Relaxed point defects in W2NCl9 (P21/c)

Each is one defect in a periodic cell, named by the atoms that it adds and removes. Nearby atoms may have rearranged, and its site needn't be the most stable one. Unless it was free, the lattice is the bulk crystal's, which may come from another functional.

One interstitial Ca atom (CaCl72N8W16, charge +2), loosely relaxed in r2SCAN+rVV10:
97
Lattice="-8.3727 0 8.3905 8.4784 0 8.3786 0 16.7468 0" pbc="T T T"
Cl 0.228 11.558 0.929
Cl 0.34 15.58 1.002
W 0.174 1.57 1.28
N 0.133 3.295 1.294
W 0.261 5.285 1.289
Cl 0.339 7.548 1.362
Cl 1.049 1.165 3.329
Cl 0.905 5.081 3.472
Cl 1.69 13.696 3.475
Cl 1.708 9.598 3.682
Cl -1.642 7.172 4.734
Cl -1.611 3.166 4.904
Cl -0.814 11.632 4.892
Cl 4.469 13.858 5.021
Cl -1.003 15.567 5.017
Cl -3.944 13.516 5.134
Cl -3.883 9.612 5.235
Cl 4.565 9.623 5.217
Cl 4.636 0.862 5.424
W 4.591 3.14 5.414
W -3.829 3.288 5.435
N 4.57 5.105 5.396
W 4.602 6.837 5.434
N -3.755 5.153 5.498
W -3.78 6.931 5.492
Cl -3.826 0.89 5.767
Cl 2.373 3.198 5.986
Cl -6.02 3.332 6.045
Cl 2.402 7.152 5.997
Cl -5.972 7.121 6.096
Cl 2.029 11.52 6.485
Cl 1.924 15.694 6.482
Cl -0.215 9.164 7.006
W -0.172 11.422 7.072
N -0.072 13.432 7.065
W -0.177 15.143 7.082
Cl -0.536 1.184 7.54
Cl -0.192 5.144 7.488
Cl 5.174 3.288 7.619
Cl 5.25 7.182 7.577
Cl -3.119 7.327 7.614
Cl -2.359 11.615 7.69
Cl 5.898 11.631 7.734
Cl -3.219 3.392 7.766
Cl -2.44 15.054 7.842
Cl 5.946 15.495 7.868
Ca -3.438 0.704 8.525
Cl 2.545 1.259 8.791
Cl -5.968 1.573 8.817
Cl 2.605 5.07 9.034
Cl -5.108 13.266 9.037
Cl -5.929 5.08 9.052
Cl 3.316 13.453 9.114
Cl 3.243 9.506 9.168
Cl -5.174 9.61 9.193
Cl 0.396 11.516 9.282
Cl 0.405 15.438 9.379
W 0.512 1.495 9.726
N 0.419 3.209 9.697
W 0.422 5.234 9.687
Cl 0.441 7.486 9.781
Cl 6.531 1.161 10.299
Cl -1.768 5.098 10.291
Cl 6.532 5.241 10.267
Cl -1.688 1.099 10.562
Cl -2.327 9.659 10.738
Cl -2.273 13.42 10.686
Cl 6.133 13.49 10.724
Cl 6.09 9.581 10.758
Cl -4.457 15.921 10.799
W -4.49 13.547 11.226
Cl 3.946 15.895 11.242
W -4.522 9.897 11.345
W 3.89 9.908 11.298
N 3.899 11.633 11.318
W 3.929 13.615 11.311
N -4.529 11.652 11.392
Cl -4.452 7.152 11.523
Cl 4.08 3.097 11.648
Cl -4.376 3.22 11.583
Cl 3.98 7.076 11.614
Cl 1.22 1.131 11.829
Cl 1.06 5.032 11.872
Cl 1.73 13.553 11.942
Cl 1.762 9.584 12.085
Cl -1.623 7.113 13.074
Cl -1.573 3.273 13.217
Cl -0.914 11.742 13.307
Cl -0.923 15.585 13.353
Cl 1.922 11.617 14.877
Cl 1.919 15.6 14.925
Cl -0.29 9.248 15.373
W -0.277 11.522 15.493
N -0.247 13.505 15.532
W -0.285 15.231 15.499
Cl -0.316 1.316 15.767
Cl -0.226 5.216 15.851

One interstitial Ca atom (CaCl72N8W16, atomic moments summing to 1.9 μB), loosely relaxed in r2SCAN+rVV10:
97
Lattice="-8.3727 0 8.3905 8.4784 0 8.3786 0 16.7468 0" pbc="T T T"
Cl 0.317 11.555 0.931
Cl 0.447 15.522 0.991
W 0.349 5.247 1.248
Cl 0.525 7.531 1.178
W 0.365 1.531 1.301
N 0.361 3.264 1.331
Cl 1.028 1.051 3.412
Cl 0.99 5.2 3.43
Cl 3.605 3.122 3.629
Cl 1.677 13.495 3.614
Cl 1.716 9.602 3.703
Cl -1.583 3.341 4.397
Cl -1.667 7.159 4.584
W -3.765 3.182 5.03
Cl -0.97 11.644 4.961
Cl -0.966 15.452 4.954
Cl -3.935 13.635 5.092
N -3.832 5.111 5.165
Cl -3.853 9.618 5.164
Cl 4.494 13.482 5.201
Cl -3.628 0.893 5.273
W -3.822 6.851 5.304
Cl 4.575 9.665 5.268
W 4.629 6.894 5.603
N 4.58 5.151 5.701
Cl 4.461 0.914 5.898
W 4.53 3.222 5.862
Cl -5.837 3.16 5.988
Cl 2.446 7.261 6.195
Cl 2.32 3.405 6.392
Cl -6.447 11.625 6.529
Cl 1.843 11.533 6.554
Cl 1.839 15.482 6.592
Cl -0.393 9.177 7.087
W -0.368 15.153 7.122
Cl -2.773 3.355 7.247
W -0.359 11.451 7.16
N -0.337 13.426 7.184
Cl -0.32 1.198 7.291
Cl -0.187 5.394 7.465
Cl -3.164 7.144 7.462
Cl 5.344 7.379 7.701
Cl 6.003 11.635 7.749
Cl -2.562 11.571 7.78
Cl -2.537 15.438 7.811
Cl 6.065 15.503 7.89
Cl 5.265 3.32 7.979
Cl 2.506 1.235 8.899
Cl -5.723 1.281 8.959
Cl -5.666 5.16 9.013
Cl 2.597 5.25 9.127
Cl 3.208 9.626 9.129
Cl 3.316 13.407 9.065
Cl -5.113 9.493 9.22
Cl -5.11 13.463 9.188
Cl 0.251 11.517 9.363
Cl 0.269 15.517 9.422
W 0.355 1.547 9.546
N 0.312 3.277 9.508
Ca -3.835 3.225 9.612
W 0.397 5.252 9.661
Cl 0.338 7.521 9.968
Cl 6.629 5.347 10.123
Cl 6.665 1.14 10.185
Cl -1.942 1.221 10.151
Cl -1.96 5.177 10.225
Cl 6.104 9.622 10.657
Cl 6.15 13.549 10.685
Cl -2.301 9.558 10.82
Cl -2.289 13.498 10.768
Cl 3.883 15.913 11.1
Cl 3.952 3.126 11.3
W 3.915 9.945 11.263
N 3.951 11.676 11.304
W 3.937 13.639 11.263
Cl 3.936 7.195 11.42
W -4.502 9.885 11.369
N -4.492 11.618 11.373
W -4.49 13.584 11.387
Cl -4.484 15.866 11.379
Cl 0.89 1.246 11.734
Cl -4.468 7.098 11.716
Cl 0.861 4.882 11.874
Cl 1.74 13.549 11.906
Cl 1.776 9.703 12.054
Cl -1.613 7.08 13.186
Cl -1.779 3.198 13.277
Cl -0.817 11.747 13.303
Cl -0.914 15.601 13.367
Cl 2.466 7.128 14.302
Cl 1.999 15.591 14.863
Cl -0.205 9.264 15.337
W -0.178 11.528 15.491
N -0.152 13.506 15.51
W -0.18 15.233 15.484
Cl -0.08 1.326 15.764
Cl 0.008 5.044 15.784

One interstitial Ca atom (CaCl72N8W16, charge +1, atomic moments summing to 1 μB), loosely relaxed in r2SCAN+rVV10:
97
Lattice="-8.3727 0 8.3905 8.4784 0 8.3786 0 16.7468 0" pbc="T T T"
Cl 0.23 11.555 0.928
Cl 0.33 15.569 1.006
W 0.165 1.574 1.287
N 0.124 3.298 1.298
W 0.251 5.289 1.294
Cl 0.345 7.556 1.362
Cl -2.336 13.474 2.349
Cl 1.024 1.169 3.345
Cl 0.89 5.084 3.478
Cl 1.69 13.682 3.473
Cl 1.714 9.603 3.679
Cl -1.637 7.204 4.723
Cl -1.601 3.161 4.938
Cl -0.814 11.625 4.893
Cl 4.465 13.86 5.022
Cl -0.998 15.566 5.019
Cl -3.939 13.509 5.141
Cl 4.566 9.621 5.214
Cl -3.876 9.653 5.228
Cl 4.635 0.859 5.427
W 4.589 3.14 5.413
N 4.565 5.105 5.393
W 4.599 6.837 5.433
W -3.829 3.301 5.454
N -3.773 5.17 5.458
W -3.778 6.937 5.495
Cl -3.842 0.841 5.749
Cl 2.372 3.194 5.984
Cl 2.4 7.154 5.997
Cl -6.025 3.33 6.079
Cl -5.975 7.17 6.102
Cl 2.032 11.512 6.486
Cl 1.93 15.694 6.479
Cl -0.223 9.169 7.02
W -0.172 11.422 7.075
N -0.068 13.429 7.061
W -0.174 15.142 7.082
Cl -0.514 1.172 7.534
Cl -0.187 5.145 7.497
Cl 5.171 3.29 7.617
Cl 5.245 7.179 7.577
Cl -3.093 7.307 7.647
Cl -2.359 11.616 7.694
Cl 5.898 11.641 7.731
Cl -3.211 3.387 7.814
Cl -2.426 15.052 7.851
Cl 5.941 15.484 7.866
Ca -3.436 0.735 8.449
Cl 2.552 1.262 8.8
Cl -5.984 1.555 8.84
Cl 2.612 5.069 9.047
Cl -5.107 13.271 9.029
Cl -5.94 5.086 9.06
Cl 3.318 13.434 9.112
Cl 3.245 9.505 9.164
Cl -5.167 9.605 9.19
Cl 0.4 11.525 9.285
Cl 0.423 15.424 9.377
W 0.513 1.493 9.727
N 0.414 3.207 9.701
W 0.427 5.23 9.693
Cl 0.448 7.488 9.784
Cl 6.524 1.156 10.293
Cl -1.766 5.111 10.292
Cl 6.527 5.261 10.269
Cl -1.692 1.077 10.537
Cl 6.098 9.601 10.734
Cl -2.322 9.655 10.739
Cl -2.27 13.422 10.689
Cl -4.453 15.917 10.793
W -4.489 13.551 11.222
Cl 3.947 15.87 11.229
W -4.517 9.899 11.336
W 3.896 9.889 11.306
N 3.904 11.622 11.318
W 3.934 13.591 11.315
N -4.521 11.655 11.384
Cl -4.453 7.152 11.523
Cl 4.07 3.071 11.63
Cl -4.376 3.215 11.582
Cl 3.967 7.137 11.58
Cl 1.22 1.129 11.827
Cl 1.066 5.031 11.873
Cl 1.731 13.54 11.947
Cl 1.75 9.611 12.072
Cl -1.624 7.109 13.078
Cl -1.575 3.27 13.214
Cl -0.913 11.742 13.304
Cl -0.925 15.586 13.356
Cl 1.921 11.607 14.876
Cl 1.912 15.604 14.928
Cl -0.304 9.252 15.374
W -0.277 11.524 15.491
N -0.243 13.505 15.531
W -0.284 15.232 15.503
Cl -0.324 1.309 15.769
Cl -0.228 5.22 15.853
